Relaxed structures from a DFT study of interstitial H in SiC (P63mc)

They can include metastable forms and reference structures, such as a clean host or a free molecule. Learned potentials proposed many of the starting structures, and made any amorphous part.

A periodic cell (C80HSi80, charge -1), relaxed in r2SCAN:
161
Lattice="-6.1558 10.6621 0 7.6947 -2.6655 -10.0771 -12.3115 -5.3311 0" pbc="T T T"
Si 1.602 -2.702 -10.048
Si 4.552 -2.702 -10.046
Si -3.078 5.403 -10.048
H 3.077 -3.554 -9.428
C -6.154 -5.323 -8.187
C -3.08 -5.331 -8.187
C -7.696 -2.665 -8.189
C -4.619 -2.663 -8.189
C -1.548 -2.666 -8.188
C 1.498 -2.642 -8.155
C 4.659 -2.64 -8.152
C -9.233 0 -8.188
C -6.158 -0.002 -8.189
C -3.078 0.001 -8.189
C -0.002 0.006 -8.187
C 3.077 -0.001 -8.188
C -10.765 2.665 -8.186
C -7.694 2.665 -8.188
C -4.622 2.66 -8.188
C -1.535 2.662 -8.187
C 1.539 2.667 -8.188
C -6.157 5.331 -8.189
C -3.077 5.283 -8.155
C -0.001 5.332 -8.187
Si -4.619 -6.22 -7.557
Si -6.156 -3.552 -7.56
Si -3.082 -3.553 -7.56
Si -0.008 -3.55 -7.552
Si -7.697 -0.889 -7.559
Si -4.617 -0.887 -7.559
Si -1.539 -0.888 -7.559
Si -9.232 1.778 -7.558
Si -6.157 1.776 -7.56
Si -3.078 1.779 -7.56
Si -0.003 1.776 -7.559
Si 3.075 1.774 -7.56
Si -7.694 4.444 -7.558
Si -4.617 4.435 -7.552
Si 1.536 4.444 -7.558
Si -3.078 7.108 -7.642
Si 1.53 -0.885 -7.55
Si 4.623 -0.884 -7.549
Si -1.541 4.434 -7.549
Si 0.006 7.113 -7.549
C -7.697 -6.213 -5.654
C -9.238 -3.554 -5.665
C -6.158 -3.552 -5.664
C -3.081 -3.554 -5.664
C -10.772 -0.889 -5.661
C -7.696 -0.888 -5.664
C -4.618 -0.887 -5.665
C -1.54 -0.888 -5.664
C 1.537 -0.883 -5.655
C -12.308 1.774 -5.654
C -9.234 1.777 -5.661
C -6.158 1.777 -5.664
C -3.079 1.779 -5.664
C -0.003 1.777 -5.662
C -10.776 4.443 -5.66
C -7.698 4.442 -5.661
C -4.624 4.444 -5.66
C -1.535 4.441 -5.654
C -6.16 7.105 -5.659
C -3.079 7.11 -5.684
Si -3.079 5.343 -5.05
Si -4.609 7.991 -5.05
Si -6.158 -5.329 -5.034
Si -7.699 -2.667 -5.043
Si -4.618 -2.665 -5.038
Si -1.537 -2.668 -5.042
Si -12.311 -0.001 -5.033
Si -9.233 0 -5.036
Si -6.156 0.001 -5.038
Si -3.078 0.001 -5.038
Si -0.001 0 -5.035
Si 3.076 0.002 -5.035
Si -10.774 2.665 -5.035
Si -7.695 2.665 -5.036
Si -4.618 2.671 -5.042
Si -1.54 2.666 -5.035
Si 1.537 2.665 -5.039
Si -9.236 5.332 -5.036
Si -6.158 5.331 -5.036
Si -1.548 7.993 -5.049
C -7.702 -2.669 -3.162
C -4.618 -2.665 -3.154
C -6.156 -0.001 -3.154
C -3.08 -0.001 -3.154
C -13.85 2.666 -3.152
C -4.617 2.671 -3.161
C -3.078 5.332 -3.153
C -7.691 7.993 -3.161
C -4.616 7.995 -3.153
C -9.236 -5.331 -3.146
C -10.776 -2.667 -3.149
C -12.31 -0.001 -3.145
C -9.232 -0.001 -3.148
C -0.004 -0.001 -3.146
C -10.771 2.666 -3.147
C -7.694 2.664 -3.147
C -1.541 2.662 -3.146
C -12.311 5.333 -3.146
C -9.235 5.332 -3.148
C -6.156 5.33 -3.148
Si -10.776 -4.445 -2.515
Si -7.696 -4.443 -2.518
Si -12.314 -1.78 -2.515
Si -9.235 -1.779 -2.519
Si -6.164 -1.782 -2.524
Si -3.071 -1.782 -2.524
Si -13.851 0.889 -2.52
Si -10.77 0.888 -2.515
Si -7.689 0.885 -2.504
Si -4.617 0.897 -2.524
Si -1.546 0.884 -2.503
Si -15.39 3.552 -2.521
Si -12.311 3.555 -2.518
Si -9.231 3.555 -2.514
Si -6.154 3.553 -2.518
Si -3.079 3.556 -2.521
Si -10.772 6.225 -2.504
Si -7.694 6.22 -2.518
Si -4.615 6.22 -2.521
Si -6.155 8.882 -2.52
C -6.193 -1.799 -0.656
C -4.617 0.931 -0.656
C -9.197 8.864 -0.654
C -10.776 -4.445 -0.621
C -12.316 -1.78 -0.622
C -9.241 -1.779 -0.624
C -13.848 0.891 -0.624
C -10.77 0.888 -0.622
C -7.678 0.879 -0.615
C -1.556 0.878 -0.614
C -15.388 3.552 -0.624
C -12.309 3.557 -0.623
C -9.231 3.555 -0.621
C -6.156 3.558 -0.623
C -3.076 3.56 -0.625
C -13.855 6.214 -0.623
C -10.771 6.237 -0.616
C -7.691 6.216 -0.624
C -4.616 6.22 -0.624
C -6.149 8.884 -0.624
Si -10.777 -2.666 0
Si -7.701 -2.669 -0.006
Si -12.311 -0.001 -0.001
Si -9.221 0.001 -0.001
Si -0.014 0.001 0
Si -13.848 2.668 -0.002
Si -10.77 2.667 -0.001
Si -7.691 2.654 -0.001
Si -4.617 2.67 -0.006
Si -1.546 2.653 -0.001
Si -15.392 5.329 -0.001
Si -12.303 5.342 -0.002
Si -9.24 5.34 -0.001
Si -6.158 5.33 -0.001
Si -3.076 5.332 -0.002
Si -7.69 7.994 -0.005
Si -4.616 7.997 -0.001
